Relaxed structures: Fm-3m NaBr(100) on C2/m Sb2AsS2(20-1)

8 cells of NaBr(100) on 3 of Sb2AsS2(20-1), with [010] along [010]; the film is strained by +0.4% and −2.9% in the plane and +0.7% along its normal. The learned potential PET-MAD placed the film on the substrate, for up to three pairs of terminations. DFT then relaxed up to 6 Å on each side of the interface, with the rest of the substrate held and the rest of the film rigid, and the same atoms of each slab alone.

The interface (30 As, 56 Br, 56 Na, 60 S and 60 Sb atoms), relaxed in r2SCAN+rVV10:
262
Lattice="-11.8304 0 0 -5.9152 -11.4368 0 0 0 60.48" pbc="T T F"
Sb -15.78 -8.2 7.436
Sb -11.836 -8.2 7.436
Sb -7.893 -8.2 7.436
S -13.802 -11.092 7.615
S -9.858 -11.092 7.615
S -5.915 -11.092 7.615
As -13.808 -6.39 7.634
As -9.865 -6.39 7.634
As -5.921 -6.39 7.634
Sb -9.858 -1.645 7.631
Sb -5.914 -1.645 7.631
Sb -1.971 -1.645 7.631
S -11.83 -3.494 7.873
S -7.887 -3.494 7.873
S -3.943 -3.494 7.873
S -15.773 -8.929 9.788
S -11.83 -8.929 9.788
S -7.886 -8.929 9.788
Sb -13.802 -10.781 10.027
Sb -9.859 -10.781 10.027
Sb -5.915 -10.781 10.027
As -13.808 -6.025 10.028
As -9.864 -6.025 10.028
As -5.921 -6.025 10.028
S -9.855 -1.34 10.052
S -5.912 -1.34 10.052
S -1.968 -1.34 10.052
Sb -11.836 -4.206 10.254
Sb -7.892 -4.206 10.254
Sb -3.949 -4.206 10.254
Sb -13.802 -8.101 12.808
Sb -9.859 -8.101 12.808
Sb -5.915 -8.101 12.808
S -15.774 -10.997 13.048
S -11.83 -10.997 13.048
S -7.887 -10.997 13.048
As -11.83 -6.279 13.059
As -7.887 -6.279 13.059
As -3.944 -6.279 13.059
Sb -11.83 -1.567 13.065
Sb -7.887 -1.567 13.065
Sb -3.943 -1.567 13.065
S -9.859 -3.412 13.325
S -5.915 -3.412 13.325
S -1.972 -3.412 13.325
S -13.802 -8.813 15.208
S -9.859 -8.813 15.208
S -5.915 -8.813 15.208
Sb -15.774 -10.658 15.468
Sb -11.83 -10.658 15.468
Sb -7.887 -10.658 15.468
As -11.83 -5.946 15.474
As -7.887 -5.946 15.474
As -3.943 -5.946 15.474
S -11.83 -1.228 15.485
S -7.887 -1.228 15.485
S -3.943 -1.228 15.485
Sb -13.802 -4.123 15.725
Sb -9.859 -4.123 15.725
Sb -5.915 -4.123 15.725
Sb -15.774 -7.989 18.243
Sb -11.83 -7.989 18.243
Sb -7.887 -7.989 18.243
S -13.802 -10.884 18.482
S -9.859 -10.884 18.482
S -5.915 -10.884 18.482
As -13.802 -6.167 18.493
As -9.859 -6.167 18.493
As -5.915 -6.167 18.493
Sb -9.859 -1.454 18.5
Sb -5.915 -1.454 18.5
Sb -1.972 -1.454 18.5
S -11.83 -3.299 18.76
S -7.887 -3.299 18.76
S -3.943 -3.299 18.76
S -15.774 -8.7 20.642
S -11.83 -8.7 20.642
S -7.887 -8.7 20.642
Sb -13.802 -10.545 20.902
Sb -9.859 -10.545 20.902
Sb -5.915 -10.545 20.902
As -13.802 -5.833 20.909
As -9.859 -5.833 20.909
As -5.915 -5.833 20.909
S -9.859 -1.115 20.92
S -5.915 -1.115 20.92
S -1.972 -1.115 20.92
Sb -11.83 -4.011 21.159
Sb -7.887 -4.011 21.159
Sb -3.943 -4.011 21.159
Sb -13.802 -7.876 23.677
Sb -9.859 -7.876 23.677
Sb -5.915 -7.876 23.677
S -15.774 -10.772 23.916
S -11.83 -10.772 23.916
S -7.887 -10.772 23.916
As -11.83 -6.054 23.928
As -7.887 -6.054 23.928
As -3.943 -6.054 23.928
Sb -11.83 -1.342 23.934
Sb -7.887 -1.342 23.934
Sb -3.943 -1.342 23.934
S -9.859 -3.187 24.194
S -5.915 -3.187 24.194
S -1.972 -3.187 24.194
S -13.802 -8.588 26.077
S -9.859 -8.588 26.077
S -5.915 -8.588 26.077
Sb -15.774 -10.433 26.336
Sb -11.83 -10.433 26.336
Sb -7.887 -10.433 26.336
As -11.83 -5.721 26.343
As -7.887 -5.721 26.343
As -3.943 -5.721 26.343
S -11.83 -1.003 26.354
S -7.887 -1.003 26.354
S -3.943 -1.003 26.354
Sb -13.802 -3.898 26.594
Sb -9.859 -3.898 26.594
Sb -5.915 -3.898 26.594
Sb -11.838 -7.757 29.103
Sb -7.863 -7.758 29.119
Sb -15.768 -7.748 29.191
S -9.85 -10.657 29.289
As -9.851 -5.963 29.333
S -13.816 -10.643 29.387
S -5.89 -10.64 29.401
As -13.801 -5.932 29.395
As -5.906 -5.929 29.405
Sb -9.847 -1.185 29.39
Sb -5.902 -1.207 29.355
Sb -1.964 -1.202 29.363
S -11.816 -3.072 29.592
S -7.884 -3.069 29.59
S -3.933 -3.054 29.577
S -11.832 -8.478 31.49
S -7.874 -8.481 31.511
S -15.768 -8.486 31.602
Sb -9.854 -10.344 31.706
As -9.852 -5.657 31.738
Sb -13.785 -10.331 31.798
Sb -5.915 -10.326 31.811
As -13.801 -5.593 31.804
As -5.904 -5.585 31.815
S -9.849 -0.865 31.82
S -5.907 -0.91 31.768
S -1.965 -0.902 31.779
Sb -11.791 -3.798 31.936
Sb -7.919 -3.791 31.939
Sb -3.935 -3.743 31.957
Na -15.631 -7.676 34.942
Br -15.634 -10.525 35.111
Br -12.668 -7.702 35.138
Br -6.76 -7.706 35.142
Na -9.711 -7.639 35.061
Na -9.714 -1.932 35.083
Br -9.71 -10.528 35.183
Br -9.714 -4.779 35.194
Br -3.8 -4.842 35.212
Br -12.687 -1.958 35.236
Br -6.739 -1.965 35.225
Na -3.795 -1.956 35.159
Na -12.669 -10.55 35.337
Na -6.759 -10.549 35.344
Na -12.682 -4.844 35.338
Na -6.747 -4.849 35.328
Na -15.629 -10.526 38.136
Br -15.628 -7.681 38.108
Na -12.678 -7.682 38.112
Br -9.714 -7.67 38.12
Na -6.749 -7.681 38.114
Br -9.713 -1.946 38.136
Br -12.671 -10.537 38.204
Na -9.713 -10.529 38.166
Br -6.755 -10.536 38.209
Br -12.671 -4.824 38.206
Na -9.713 -4.809 38.16
Br -6.757 -4.825 38.203
Na -3.8 -4.828 38.173
Na -12.667 -1.961 38.159
Na -6.758 -1.963 38.155
Br -3.798 -1.959 38.157
Br -15.629 -10.536 41.126
Na -12.671 -10.536 41.126
Br -9.713 -10.536 41.126
Na -6.756 -10.536 41.126
Na -15.629 -7.677 41.126
Br -12.671 -7.677 41.126
Na -9.713 -7.677 41.126
Br -6.756 -7.677 41.126
Na -12.671 -4.818 41.126
Br -9.713 -4.818 41.126
Na -6.756 -4.818 41.126
Br -3.798 -4.818 41.126
Br -12.671 -1.959 41.126
Na -9.713 -1.959 41.126
Br -6.756 -1.959 41.126
Na -3.798 -1.959 41.126
Na -15.629 -10.536 44.093
Br -12.671 -10.536 44.093
Na -9.713 -10.536 44.093
Br -6.756 -10.536 44.093
Br -15.629 -7.677 44.093
Na -12.671 -7.677 44.093
Br -9.713 -7.677 44.093
Na -6.756 -7.677 44.093
Br -12.671 -4.818 44.093
Na -9.713 -4.818 44.093
Br -6.756 -4.818 44.093
Na -3.798 -4.818 44.093
Na -12.671 -1.959 44.093
Br -9.713 -1.959 44.093
Na -6.756 -1.959 44.093
Br -3.798 -1.959 44.093
Br -15.629 -10.536 47.059
Na -12.671 -10.536 47.059
Br -9.713 -10.536 47.059
Na -6.756 -10.536 47.059
Na -15.629 -7.677 47.059
Br -12.671 -7.677 47.059
Na -9.713 -7.677 47.059
Br -6.756 -7.677 47.059
Na -12.671 -4.818 47.059
Br -9.713 -4.818 47.059
Na -6.756 -4.818 47.059
Br -3.798 -4.818 47.059
Br -12.671 -1.959 47.059
Na -9.713 -1.959 47.059
Br -6.756 -1.959 47.059
Na -3.798 -1.959 47.059
Na -15.617 -10.532 50.044
Br -12.668 -10.535 50.007
Na -9.702 -10.532 50.044
Br -6.753 -10.535 50.007
Br -15.626 -7.676 50.007
Na -12.659 -7.672 50.044
Br -9.711 -7.676 50.007
Na -6.744 -7.672 50.044
Br -12.668 -4.817 50.007
Na -9.702 -4.813 50.044
Br -6.753 -4.817 50.007
Na -3.787 -4.813 50.044
Na -12.659 -1.954 50.044
Br -9.711 -1.958 50.007
Na -6.744 -1.954 50.044
Br -3.796 -1.958 50.007
Na -12.665 -10.535 52.917
Na -6.75 -10.535 52.917
Na -15.623 -7.676 52.917
Na -9.708 -7.676 52.917
Na -12.665 -4.817 52.917
Na -6.75 -4.817 52.917
Na -9.708 -1.958 52.917
Na -3.792 -1.958 52.917
Br -15.623 -10.537 53.056
Br -9.708 -10.537 53.056
Br -12.666 -7.677 53.056
Br -6.751 -7.677 53.056
Br -9.708 -4.818 53.056
Br -3.793 -4.818 53.056
Br -12.666 -1.959 53.056
Br -6.75 -1.959 53.056

The strained slab of Fm-3m NaBr(100) alone (56 Br and 56 Na atoms), relaxed in r2SCAN+rVV10:
112
Lattice="-11.8304 0 0 -5.9152 -11.4368 0 0 0 32" pbc="T T F"
Br -15.617 -10.537 7.042
Br -9.703 -10.535 7.04
Br -12.659 -7.678 7.04
Br -6.744 -7.677 7.041
Br -9.701 -4.817 7.043
Br -3.786 -4.818 7.043
Br -12.66 -1.958 7.04
Br -6.746 -1.959 7.042
Na -12.661 -10.536 7.184
Na -6.745 -10.535 7.181
Na -15.616 -7.677 7.181
Na -9.7 -7.675 7.182
Na -12.653 -4.818 7.18
Na -6.737 -4.817 7.182
Na -9.704 -1.957 7.182
Na -3.79 -1.957 7.181
Na -15.624 -10.537 10.039
Na -9.709 -10.538 10.041
Na -12.666 -7.678 10.039
Na -6.749 -7.677 10.042
Na -9.707 -4.817 10.041
Na -3.791 -4.818 10.043
Na -12.669 -1.957 10.04
Na -6.753 -1.958 10.04
Br -12.667 -10.538 10.084
Br -6.751 -10.536 10.083
Br -15.622 -7.678 10.085
Br -9.709 -7.678 10.085
Br -12.665 -4.817 10.086
Br -6.748 -4.819 10.084
Br -9.709 -1.959 10.084
Br -3.795 -1.958 10.084
Br -15.629 -10.537 13.03
Na -12.671 -10.537 13.03
Br -9.714 -10.537 13.03
Na -6.756 -10.537 13.03
Na -15.629 -7.677 13.03
Br -12.671 -7.677 13.03
Na -9.714 -7.677 13.03
Br -6.756 -7.677 13.03
Na -12.671 -4.818 13.03
Br -9.714 -4.818 13.03
Na -6.756 -4.818 13.03
Br -3.799 -4.818 13.03
Br -12.671 -1.959 13.03
Na -9.714 -1.959 13.03
Br -6.756 -1.959 13.03
Na -3.799 -1.959 13.03
Na -15.629 -10.537 15.996
Br -12.671 -10.537 15.996
Na -9.714 -10.537 15.996
Br -6.756 -10.537 15.996
Br -15.629 -7.677 15.996
Na -12.671 -7.677 15.996
Br -9.714 -7.677 15.996
Na -6.756 -7.677 15.996
Br -12.671 -4.818 15.996
Na -9.714 -4.818 15.996
Br -6.756 -4.818 15.996
Na -3.799 -4.818 15.996
Na -12.671 -1.959 15.996
Br -9.714 -1.959 15.996
Na -6.756 -1.959 15.996
Br -3.799 -1.959 15.996
Br -15.629 -10.537 18.963
Na -12.671 -10.537 18.963
Br -9.714 -10.537 18.963
Na -6.756 -10.537 18.963
Na -15.629 -7.677 18.963
Br -12.671 -7.677 18.963
Na -9.714 -7.677 18.963
Br -6.756 -7.677 18.963
Na -12.671 -4.818 18.963
Br -9.714 -4.818 18.963
Na -6.756 -4.818 18.963
Br -3.799 -4.818 18.963
Br -12.671 -1.959 18.963
Na -9.714 -1.959 18.963
Br -6.756 -1.959 18.963
Na -3.799 -1.959 18.963
Na -15.617 -10.532 21.948
Br -12.669 -10.535 21.91
Na -9.702 -10.532 21.948
Br -6.753 -10.535 21.91
Br -15.626 -7.676 21.91
Na -12.66 -7.672 21.948
Br -9.711 -7.676 21.91
Na -6.745 -7.672 21.948
Br -12.668 -4.817 21.91
Na -9.702 -4.813 21.948
Br -6.753 -4.817 21.91
Na -3.787 -4.813 21.948
Na -12.66 -1.954 21.948
Br -9.711 -1.958 21.91
Na -6.745 -1.954 21.948
Br -3.796 -1.958 21.91
Na -12.665 -10.535 24.821
Na -6.75 -10.535 24.821
Na -15.623 -7.676 24.821
Na -9.708 -7.676 24.821
Na -12.665 -4.817 24.821
Na -6.75 -4.817 24.821
Na -9.708 -1.958 24.821
Na -3.793 -1.958 24.821
Br -15.624 -10.537 24.96
Br -9.708 -10.537 24.96
Br -12.666 -7.678 24.96
Br -6.751 -7.678 24.96
Br -9.708 -4.818 24.96
Br -3.793 -4.818 24.96
Br -12.666 -1.959 24.96
Br -6.751 -1.959 24.96
